Relaxed surfaces of Ba2BiVO6 (Cmc21)

Miller indices refer to the conventional cell with roughly a = 9.9 Å, b = 12.8 Å, c = 6.0 Å. A slab's termination, or an adsorbate's site, needn't be the most stable one. Unless it was free, the lattice is the bulk crystal's, which may come from another functional.

A (130) slab (12 Ba, 6 Bi, 36 O and 6 V atoms), relaxed in r2SCAN:
60
Lattice="5.8601 0 0 0 16.3755 0 0 0 26.6064" pbc="T T F"
Ba 4.368 0.056 8.02
O 5.16 4.8 8.033
O 2.832 14.323 8.132
Bi 4.354 8.859 8.461
O 0.033 10.373 8.781
O 5.31 2.14 8.959
O 0.145 14.8 9.027
O 3.053 10.437 9.081
O 2.886 3.625 9.164
V 4.596 3.715 9.172
Ba 1.363 5.784 9.322
V 1.833 14.8 9.421
Ba 4.477 12.509 9.47
O 2.421 0.02 9.737
O 2.785 7.886 9.77
O 5.732 7.91 9.845
Bi 1.404 9.577 10.216
O 5.247 4.265 10.68
O 2.21 13.76 10.715
Ba 1.396 2.239 10.796
Ba 4.282 7.051 11.852
O 5.171 11.914 11.917
O 2.274 4.968 12.004
Bi 4.215 16 12.407
O 5.738 1.216 12.753
O 2.822 1.253 12.836
O 5.24 9.272 12.904
O 2.866 10.771 13.095
V 4.571 10.83 13.106
Ba 1.415 12.987 13.152
Ba 4.345 3.389 13.454
V 1.641 5.545 13.5
O 5.796 5.605 13.511
O 2.31 7.104 13.703
O 5.752 15.123 13.77
O 2.808 15.159 13.853
Bi 1.285 0.376 14.199
O 5.204 11.408 14.602
O 2.241 4.461 14.69
Ba 1.352 9.325 14.754
Ba 4.326 14.137 15.811
O 5.14 2.616 15.892
O 2.317 12.11 15.926
Bi 4.334 6.799 16.391
O 2.802 8.465 16.762
O 5.715 8.489 16.837
O 5.351 16.355 16.869
Ba 1.547 3.867 17.136
V 4.763 1.576 17.185
Ba 4.293 10.591 17.284
V 1.665 12.661 17.434
O 5.816 12.751 17.442
O 0.123 5.938 17.525
O 3.075 1.575 17.579
O 2.38 14.236 17.647
O 2.963 6.002 17.825
Bi 1.424 7.516 18.146
O 5.762 2.052 18.475
O 2.23 11.575 18.573
Ba 1.438 16.32 18.586

A (010) slab (8 Ba, 4 Bi, 24 O and 4 V atoms), relaxed in r2SCAN:
40
Lattice="5.8601 0 0 0 10.0479 0 0 0 28.4883" pbc="T T F"
O 5.186 3.607 8.164
O 5.186 6.441 8.164
V 4.611 5.024 8.874
O 2.891 5.024 9.008
Ba 1.38 3.082 9.586
Ba 1.38 6.966 9.586
Bi 4.303 0 10.084
O 5.404 5.024 10.451
O 2.857 1.345 11.038
O 5.792 1.332 10.982
O 2.857 8.703 11.038
O 5.792 8.716 10.982
Bi 1.356 0 12.033
O 2.336 5.024 11.959
Ba 4.386 3.089 12.457
Ba 4.386 6.959 12.457
V 1.755 5.024 13.568
O 0.042 5.024 13.664
O 5.387 1.394 14.203
O 5.387 8.654 14.203
O 2.456 3.63 14.285
O 2.456 6.417 14.285
O 2.972 0 14.825
V 4.685 0 14.92
Ba 1.456 1.935 16.031
Ba 1.456 8.113 16.031
O 5.267 0 16.529
Bi 4.286 5.024 16.455
O 2.862 3.692 17.506
O 5.787 3.679 17.45
O 2.862 6.356 17.506
O 5.787 6.369 17.45
O 2.474 0 18.037
Bi 1.373 5.024 18.404
Ba 4.31 1.942 18.902
Ba 4.31 8.106 18.902
O 5.821 0 19.48
V 1.681 0 19.614
O 2.256 1.417 20.324
O 2.256 8.631 20.324

A (221) slab (16 Ba, 8 Bi, 48 O and 8 V atoms), relaxed in r2SCAN with the first 32 atoms held:
80
Lattice="8.1384 0 0 1.9357 14.1369 0 0 0 29.0856" pbc="T T F"
Ba 7.388 3.03 12.153
V 6.924 6.898 12.156
O 4.413 3.883 12.5
Ba 2.686 6.22 12.664
Bi 2.709 13.138 12.65
O 1.702 3.715 12.81
Ba 4.936 9.636 12.839
V 3.15 2.813 12.972
O 7.366 0.544 13.093
O 8.372 7.085 13.053
O 5.662 6.86 13.326
O 2.708 11.018 13.284
O 6.961 10.356 14.454
O 6.647 13.172 14.508
O 3.427 2.486 14.632
O 7.251 2.923 14.807
O 2.823 13.498 14.847
Bi 7.365 0.751 15.296
Ba 5.138 4.472 15.256
O 3.114 6.239 15.318
Ba 7.388 7.889 15.43
V 6.924 11.756 15.433
O 4.413 8.742 15.776
Bi 0.774 3.859 15.927
Ba 2.686 11.078 15.941
Ba 3 0.358 16.116
O 1.702 8.573 16.086
V 3.15 7.671 16.249
O 8.372 11.943 16.33
O 7.366 5.402 16.37
O 0.772 1.74 16.561
O 5.662 11.719 16.602
O 6.87 3.449 8.027
O 7.945 0.72 8.182
O 1.153 7.204 8.343
O 2.828 3.747 8.378
O 5.922 10.728 8.54
Ba 7.16 8.565 8.816
Ba 9.246 12.441 8.874
V 7.334 2.126 8.953
Bi 1.348 5.012 9.025
Ba 2.484 1.154 9.124
O 3.794 12.608 9.159
Bi 2.697 8.264 9.357
O 6.444 13.339 9.359
V 5.371 12.006 9.528
Ba 4.92 4.334 9.67
O 9.287 9.802 9.665
O 0.521 2.667 9.934
O 6.05 1.873 10.084
O 2.898 6.105 10.079
O 6.942 5.558 11.085
O 5.471 11.614 11.198
O 6.663 8.341 11.252
O 9.22 12.21 11.419
O 2.778 8.659 11.497
O 3.12 1.444 11.923
Bi 9.298 10.084 11.979
Ba 7.025 13.765 12.011
O 4.723 3.733 17.691
O 3.247 13.335 17.766
O 4.938 0.84 17.882
O 3.448 7.323 17.897
O 7.138 7.735 17.949
O 0.771 4.105 18.136
Bi 7.3 5.546 18.561
Ba 5.147 9.557 18.551
O 2.711 10.763 18.578
V 4.852 2.338 18.738
Bi 8.84 8.629 18.895
Ba 7.548 12.539 19.013
V 3.227 12.319 19.14
Ba 0.589 1.52 19.176
Ba 2.894 5.064 19.189
O 7.484 10.046 19.533
O 3.378 2.461 19.627
O 6.271 2.485 19.65
O 8.866 6.538 19.654
O 4.837 12.087 19.683
O 2.072 13.113 20.13
